Crystal record: Fr4SeS5 (Cm)

Fr4SeS5 was modelled from Fr2Se3 (Cmc21; itself a constructed crystal) by replacing 83.3% of the Se by S in an ordered pattern.

We optimised the atoms and lattice with plane-wave r2SCAN in our DFT code, keeping the symmetry. We then ran the hybrid HSE06 (VASP) on the result. For comparison we relaxed it with PBEsol (our DFT code).

Computing times, on virtual CPUs of a shared AMD EPYC server
Method | k-points | One run
r2SCAN (our DFT code) | 4×4×3 | 1.7 min on 1 CPU
PBEsol (our DFT code) | 4×4×3 | 87 s on 1 CPU
r2SCAN+D3(BJ)-ATM+SOC (our DFT code) | 4×4×3 | 1.8 min on 2 CPUs
rMS-RPBEl (VASP) | 4×4×3 | not given
HSE06 (VASP) | 2×2×2 | not given
One run is the wall time to compute the 10-atom cell from scratch, at fixed geometry with those k-points, plus any analysis of its bands, orbitals and charges, which differs between methods.

The formation energy's elemental references include the S8 molecule.

data_Fr4SeS5
_symmetry_space_group_name_H-M 'Cm'
_symmetry_Int_Tables_number 8
_cell_length_a 11.451
_cell_length_b 7.841
_cell_length_c 8.337
_cell_angle_alpha 90
_cell_angle_beta 90.68
_cell_angle_gamma 90
loop_
_atom_site_label
_atom_site_fract_x
_atom_site_fract_y
_atom_site_fract_z
S1 0.7038 0 0.2054
Se1 0.291 0 0.6859
S2 0.1644 0.2839 0.3409
S3 0.3372 0.2248 0.8378
Fr1 0.9292 0 0.5016
Fr2 0.0712 0 0.003
Fr3 0.6045 0 0.7274
Fr4 0.3972 0 0.2184

At 0 K, r2SCAN finds a vibration that is very soft or unstable.

Property | r2SCAN | HSE06 | PBEsol
Band gap (eV) | 1.52 | 2.29 | 1.16
Formation energy (eV/atom) | −0.953 | n/a | −0.802
Volume per atom (Å³) | 37.43 | n/a | 34.94
Bulk modulus (GPa) | n/a | n/a | 13
Harmonic-mean electron mass (m_e) | 0.659 | n/a | 0.611
Harmonic-mean hole mass (m_e) | n/a | n/a | 2.87

In r2SCAN the gap is nearly direct; the valence edge is mainly S p. rMS-RPBEl in the program VASP disagrees on the volume per atom, giving 43.21 Å³.